Relaxed structures: F-43m BeSe(110) on Fd-3m Ge(111)

4 cells of BeSe(110) on 5 of Ge(111), with [1-10] along [1-21]; the film is strained by −3.0% and −5.0% in the plane and +2.0% along its normal. The learned potential PET-MAD placed the film on the substrate, for up to three pairs of terminations. DFT then relaxed up to 6 Å on each side of the interface, with the rest of the substrate held and the rest of the film rigid, and the same atoms of each slab alone.

The interface (40 Be, 70 Ge, 5 H and 40 Se atoms), relaxed in r2SCAN+rVV10:
155
Lattice="0 6.9296 0 -10.002 -3.4648 0 0 0 56" pbc="T T F"
H -7.991 -2.309 7.394
H -9.992 1.156 7.394
H -5.991 1.156 7.394
H -1.99 1.156 7.394
H -3.99 4.621 7.394
Ge -7.993 -2.308 8.936
Ge -9.993 1.157 8.936
Ge -5.992 1.157 8.936
Ge -1.992 1.157 8.936
Ge -3.992 4.622 8.936
Ge -9.994 -1.153 9.715
Ge -5.993 -1.153 9.715
Ge -7.994 2.312 9.715
Ge -3.993 2.312 9.715
Ge -1.992 5.776 9.715
Ge -9.995 -1.154 12.16
Ge -5.994 -1.154 12.16
Ge -7.994 2.31 12.16
Ge -3.993 2.311 12.16
Ge -1.993 5.775 12.16
Ge -7.995 0 12.982
Ge -3.994 0 12.982
Ge -9.995 3.465 12.982
Ge -5.994 3.465 12.982
Ge -1.993 3.465 12.982
Ge -8.002 0 15.431
Ge -4.001 0 15.431
Ge 0 0 15.431
Ge -6.001 3.465 15.431
Ge -2 3.465 15.431
Ge -8.002 -2.31 16.248
Ge -6.001 1.155 16.248
Ge -2 1.155 16.248
Ge -4.001 4.62 16.248
Ge 0 4.62 16.248
Ge -8.002 -2.31 18.698
Ge -6.001 1.155 18.698
Ge -2 1.155 18.698
Ge -4.001 4.62 18.698
Ge 0 4.62 18.698
Ge -6.001 -1.155 19.514
Ge -8.002 2.31 19.514
Ge -4.001 2.31 19.514
Ge 0 2.31 19.514
Ge -2 5.775 19.514
Ge -6.001 -1.155 21.964
Ge -8.002 2.31 21.964
Ge -4.001 2.31 21.964
Ge 0 2.31 21.964
Ge -2 5.775 21.964
Ge -8.002 0 22.781
Ge -4.001 0 22.781
Ge 0 0 22.781
Ge -6.001 3.465 22.781
Ge -2 3.465 22.781
Ge -8.045 -0.002 25.222
Ge -4.01 -0.041 25.242
Ge -5.988 3.469 25.219
Ge -2.034 3.467 25.25
Ge -0.033 6.909 25.243
Ge -6.023 1.145 25.946
Ge -8.005 -2.328 25.973
Ge -2.034 1.157 26.042
Ge -0.032 4.603 26.112
Ge -4.019 4.6 26.189
Ge -8.074 -2.415 28.396
Ge -5.963 1.206 28.356
Ge -2.019 1.213 28.477
Ge -9.995 0.986 28.608
Ge -4.048 4.458 28.756
Ge -6.111 -1.127 29.057
Ge -2 5.798 29.187
Ge -7.984 2.241 29.262
Ge -9.939 -1.339 29.462
Ge -4.04 2.1 29.613
Se -6.406 -0.194 31.551
Se -1.549 -0.222 31.641
Be -0.342 1.665 31.643
Be -5.076 1.625 31.665
Se -6.55 3.233 31.719
Se -1.727 3.31 31.791
Be -5.462 4.959 32.179
Be -0.508 4.952 32.178
Se -9.045 -1.96 33.496
Be -7.708 -0.272 33.518
Be -2.732 -0.215 33.587
Se -8.962 1.49 33.626
Se -4.027 1.498 33.614
Be -7.707 3.258 33.572
Be -2.73 3.215 33.683
Se -4.001 4.972 33.713
Se -6.547 -0.239 35.436
Se -1.497 -0.234 35.441
Be -0.19 1.5 35.424
Be -5.239 1.489 35.456
Se -6.535 3.231 35.467
Se -1.5 3.22 35.5
Be -5.253 4.968 35.515
Be -0.21 4.951 35.48
Se -9.024 -1.981 37.322
Be -7.729 -0.25 37.322
Be -2.728 -0.25 37.322
Se -9.024 1.483 37.322
Se -4.023 1.483 37.322
Be -7.729 3.214 37.322
Be -2.728 3.214 37.322
Se -4.023 4.948 37.322
Se -6.523 -0.249 39.182
Se -1.522 -0.249 39.182
Be -5.228 1.482 39.181
Be -0.227 1.482 39.181
Se -6.523 3.216 39.182
Se -1.522 3.216 39.182
Be -5.228 4.947 39.181
Be -0.227 4.947 39.181
Se -9.024 -1.981 41.041
Be -7.729 -0.25 41.041
Be -2.728 -0.25 41.041
Se -9.024 1.483 41.041
Se -4.023 1.483 41.041
Be -7.729 3.214 41.041
Be -2.728 3.214 41.041
Se -4.023 4.948 41.041
Se -6.523 -0.249 42.901
Se -1.522 -0.249 42.901
Be -5.228 1.482 42.901
Be -0.227 1.482 42.901
Se -6.523 3.216 42.901
Se -1.522 3.216 42.901
Be -5.228 4.947 42.901
Be -0.227 4.947 42.901
Be -7.738 -0.251 44.73
Be -2.737 -0.251 44.73
Be -7.738 3.214 44.73
Be -2.737 3.214 44.73
Se -9.035 -1.983 44.766
Se -9.035 1.482 44.766
Se -4.034 1.482 44.766
Se -4.034 4.947 44.766
Se -6.523 -0.251 46.582
Se -1.522 -0.251 46.582
Se -6.523 3.214 46.582
Se -1.522 3.214 46.582
Be -5.216 1.481 46.678
Be -0.215 1.481 46.678
Be -5.216 4.945 46.678
Be -0.215 4.945 46.678
Be -8.102 -0.254 48.038
Be -3.101 -0.254 48.038
Be -8.102 3.211 48.038
Be -3.101 3.211 48.038
Se -9.138 -1.986 48.624
Se -9.138 1.479 48.624
Se -4.137 1.479 48.624
Se -4.137 4.943 48.624

The strained slab of F-43m BeSe(110) alone (40 Be and 40 Se atoms), relaxed in r2SCAN+rVV10:
80
Lattice="0 6.9296 0 -10.002 -3.4648 0 0 0 30.24" pbc="T T F"
Se -6.71 -0.306 6.594
Se -1.709 -0.306 6.594
Se -6.71 3.159 6.594
Se -1.709 3.159 6.595
Be -5.664 1.426 7.175
Be -0.663 1.426 7.174
Be -5.664 4.891 7.175
Be -0.663 4.891 7.174
Be -7.795 -0.306 8.542
Be -2.794 -0.306 8.542
Be -7.795 3.159 8.542
Be -2.794 3.159 8.542
Se -9.102 -2.038 8.642
Se -9.102 1.426 8.642
Se -4.101 1.426 8.643
Se -4.101 4.891 8.642
Se -6.615 -0.306 10.459
Se -1.614 -0.306 10.459
Be -5.313 1.427 10.497
Be -0.312 1.427 10.497
Se -6.615 3.159 10.459
Se -1.614 3.159 10.459
Be -5.313 4.891 10.497
Be -0.312 4.891 10.497
Se -9.102 -2.037 12.331
Be -7.807 -0.307 12.331
Be -2.806 -0.307 12.331
Se -9.102 1.427 12.331
Se -4.101 1.427 12.331
Be -7.807 3.158 12.331
Be -2.806 3.158 12.331
Se -4.101 4.892 12.331
Se -6.601 -0.305 14.19
Se -1.6 -0.305 14.19
Be -5.306 1.426 14.19
Be -0.305 1.426 14.19
Se -6.601 3.16 14.19
Se -1.6 3.16 14.19
Be -5.306 4.891 14.19
Be -0.305 4.891 14.19
Se -9.102 -2.037 16.05
Be -7.807 -0.307 16.05
Be -2.806 -0.307 16.05
Se -9.102 1.427 16.05
Se -4.101 1.427 16.05
Be -7.807 3.158 16.05
Be -2.806 3.158 16.05
Se -4.101 4.892 16.05
Se -6.601 -0.305 17.91
Se -1.6 -0.305 17.91
Be -5.306 1.426 17.91
Be -0.305 1.426 17.91
Se -6.601 3.16 17.91
Se -1.6 3.16 17.91
Be -5.306 4.891 17.91
Be -0.305 4.891 17.91
Be -7.815 -0.307 19.739
Be -2.814 -0.307 19.739
Be -7.815 3.158 19.739
Be -2.814 3.158 19.739
Se -9.113 -2.039 19.775
Se -9.113 1.426 19.775
Se -4.112 1.426 19.775
Se -4.112 4.891 19.775
Se -6.601 -0.307 21.591
Se -1.6 -0.307 21.591
Se -6.601 3.157 21.591
Se -1.6 3.158 21.591
Be -5.294 1.424 21.686
Be -0.293 1.425 21.686
Be -5.294 4.889 21.686
Be -0.293 4.889 21.686
Be -8.18 -0.31 23.047
Be -3.179 -0.31 23.047
Be -8.18 3.155 23.047
Be -3.179 3.155 23.047
Se -9.216 -2.042 23.633
Se -9.216 1.423 23.633
Se -4.215 1.423 23.633
Se -4.215 4.887 23.633
